Relaxed point defects in ZnO (P63mc)

Each is one defect in a periodic cell, named by the atoms that it adds and removes. Nearby atoms may have rearranged, and its site needn't be the most stable one. Unless it was free, the lattice is the bulk crystal's, which may come from another functional.

One interstitial Xe atom (O36XeZn36, charge +2), loosely relaxed in r2SCAN:
73
Lattice="9.7045 0 0 4.8523 8.4044 0 0 0 10.4244" pbc="T T T"
O 10.107 2.105 1.824
O 12.903 6.894 1.783
O 3.309 1.9 1.933
O 6.357 1.968 1.929
O 4.827 4.593 1.898
O 11.332 4.63 1.935
Xe 8.88 0.393 2.047
O 8.144 4.677 1.965
O 6.566 7.41 1.971
O 9.75 7.449 1.977
Zn 6.479 3.871 2.435
Zn 4.813 0.891 2.515
Zn 1.882 0.879 2.628
Zn 3.222 3.731 2.584
Zn 9.737 3.812 2.649
Zn 8.163 6.518 2.622
Zn 5.061 6.303 2.654
Zn 11.241 6.422 2.659
Zn 7.081 1.712 3.617
O 6.492 3.61 4.531
O 1.622 0.923 4.557
O 4.937 0.979 4.553
O 3.253 3.722 4.552
O 9.701 3.708 4.589
O 4.864 6.523 4.573
O 8.117 6.52 4.578
O 11.342 6.54 4.593
O 7.971 1.005 5.068
Zn 3.234 1.867 5.196
Zn 4.86 4.644 5.191
Zn 8.082 4.654 5.203
Zn 11.342 4.651 5.189
Zn 6.503 7.458 5.199
Zn 9.723 7.49 5.199
Zn 9.755 1.868 5.279
Zn 12.952 7.435 5.271
Zn 6.12 2.013 5.749
O 4.908 4.62 7.145
O 11.357 4.636 7.134
O 6.508 7.451 7.145
O 3.3 1.841 7.152
O 9.774 1.866 7.237
O 8.085 4.66 7.156
O 12.969 7.411 7.235
O 9.712 7.486 7.153
O 6.432 1.891 7.563
Zn 8.135 0.909 7.743
Zn 11.295 6.492 7.729
Zn 1.685 0.895 7.775
Zn 3.263 3.716 7.766
Zn 9.723 3.763 7.753
Zn 4.92 6.493 7.755
Zn 8.116 6.523 7.787
Zn 4.786 0.851 7.973
Zn 6.511 3.831 7.959
O 8.157 0.894 9.734
O 3.247 3.728 9.733
O 9.729 3.788 9.718
O 4.937 6.508 9.732
O 11.274 6.485 9.697
O 1.696 0.892 9.751
O 8.126 6.529 9.753
O 4.877 0.899 9.905
O 6.52 3.747 9.9
Zn 9.813 1.928 10.137
Zn 12.932 7.335 10.077
Zn 6.538 1.836 10.339
Zn 3.261 1.888 10.398
Zn 4.845 4.657 10.358
Zn 8.154 4.694 10.405
Zn 11.353 4.655 10.398
Zn 6.531 7.443 10.395
Zn 9.729 7.421 10.423

One interstitial Xe atom (O36XeZn36), loosely relaxed in r2SCAN:
73
Lattice="9.7045 0 0 4.8523 8.4044 0 0 0 10.4244" pbc="T T T"
Zn 8.115 4.687 0.017
Zn 11.3 4.685 0.008
Zn 9.705 7.442 0.007
Xe 4.879 8.387 0.987
O 3.174 1.829 1.976
O 6.54 1.827 1.978
O 4.854 4.742 1.976
O 8.127 4.689 1.984
O 11.284 4.688 1.976
O 9.704 7.426 1.975
Zn 4.855 0.915 2.481
Zn 3.219 3.742 2.481
Zn 6.485 3.739 2.48
Zn 9.706 3.806 2.746
Zn 8.158 6.494 2.748
Zn 11.251 6.493 2.744
Zn 1.739 0.995 3.016
Zn 7.979 0.99 3.01
O 9.709 1.914 2.958
Zn 4.852 6.398 3.021
O 6.52 7.438 2.981
O 12.892 7.437 2.957
O 4.862 0.933 4.454
O 3.233 3.749 4.453
O 6.481 3.743 4.452
O 9.707 3.874 4.761
O 8.221 6.466 4.767
O 11.197 6.464 4.759
O 7.996 0.989 5.049
O 1.728 1 5.052
Zn 9.71 1.965 5.103
O 4.856 6.435 5.055
Zn 6.57 7.427 5.104
Zn 12.848 7.421 5.1
Zn 3.41 1.973 5.211
Zn 6.32 1.967 5.212
Zn 4.861 4.491 5.207
Zn 8.019 4.628 5.259
Zn 11.395 4.627 5.262
Zn 9.71 7.564 5.261
O 3.4 1.962 7.147
O 6.317 1.958 7.149
O 4.855 4.484 7.142
O 9.706 1.946 7.238
O 8.003 4.615 7.227
O 11.405 4.615 7.231
O 6.545 7.43 7.232
O 12.855 7.423 7.232
O 9.705 7.573 7.229
Zn 1.736 1.004 7.286
Zn 7.977 0.994 7.298
Zn 4.847 6.407 7.28
Zn 9.703 3.86 7.692
Zn 8.209 6.464 7.68
Zn 11.197 6.464 7.693
Zn 4.855 0.979 7.964
Zn 3.275 3.716 7.963
Zn 6.431 3.713 7.965
O 1.78 1.027 9.338
O 7.957 1.02 9.35
O 4.861 6.361 9.323
Zn 9.721 1.888 9.411
Zn 6.497 7.466 9.377
Zn 12.928 7.456 9.39
O 9.706 3.783 9.727
O 8.131 6.511 9.717
O 11.287 6.516 9.728
O 4.861 0.934 9.917
O 3.239 3.74 9.916
O 6.473 3.735 9.918
Zn 3.172 1.831 10.414
Zn 6.556 1.823 10.416
Zn 4.857 4.762 10.414

One interstitial Xe atom (O36XeZn36, charge +1, atomic moments summing to 0.9 μB), loosely relaxed in r2SCAN:
73
Lattice="9.7045 0 0 4.8523 8.4044 0 0 0 10.4244" pbc="T T T"
O 10.375 2.235 1.649
O 12.934 6.678 1.613
O 3.356 1.87 1.947
O 6.324 1.992 1.948
O 4.85 4.558 1.924
O 11.336 4.649 1.944
O 8.183 4.674 1.968
O 6.537 7.407 1.963
O 9.755 7.421 1.981
Xe 8.751 0.505 2.33
Zn 6.518 3.889 2.408
Zn 4.84 0.855 2.515
Zn 3.211 3.714 2.549
Zn 1.834 0.903 2.566
Zn 9.771 3.755 2.622
Zn 4.953 6.347 2.577
Zn 8.144 6.52 2.612
Zn 11.325 6.458 2.615
Zn 6.99 1.795 3.706
O 1.6 0.934 4.537
O 3.24 3.723 4.532
O 4.832 6.532 4.545
O 4.934 0.986 4.572
O 6.477 3.621 4.564
O 9.682 3.697 4.573
O 8.111 6.522 4.575
O 11.344 6.56 4.568
Zn 11.327 4.662 5.135
O 7.887 1.055 5.193
Zn 3.21 1.869 5.164
Zn 4.839 4.664 5.16
Zn 8.078 4.654 5.206
Zn 6.475 7.458 5.15
Zn 9.722 7.485 5.193
Zn 9.716 1.86 5.281
Zn 12.939 7.476 5.271
Zn 6.07 2.007 5.832
O 3.307 1.835 7.13
O 4.907 4.605 7.126
O 11.36 4.634 7.089
O 6.509 7.436 7.106
O 9.716 7.477 7.149
O 9.779 1.852 7.236
O 8.087 4.649 7.161
O 12.973 7.41 7.23
O 6.423 1.889 7.641
Zn 9.738 3.748 7.747
Zn 4.915 6.485 7.742
Zn 11.312 6.482 7.732
Zn 1.688 0.878 7.764
Zn 8.138 0.9 7.771
Zn 3.254 3.711 7.765
Zn 8.111 6.519 7.782
Zn 4.767 0.831 7.992
Zn 6.506 3.838 7.981
O 1.725 0.87 9.717
O 3.252 3.721 9.73
O 9.745 3.78 9.691
O 4.956 6.491 9.698
O 11.293 6.491 9.678
O 8.182 0.891 9.773
O 8.134 6.526 9.75
O 4.887 0.893 9.917
O 6.529 3.756 9.921
Zn 9.828 1.905 10.206
Zn 12.963 7.362 10.182
Zn 6.556 1.834 10.376
Zn 3.257 1.882 10.414
Zn 4.836 4.665 10.389
Zn 8.186 4.686 10.403
Zn 11.356 4.663 10.414
Zn 6.522 7.438 10.396
Zn 9.749 7.411 10.422
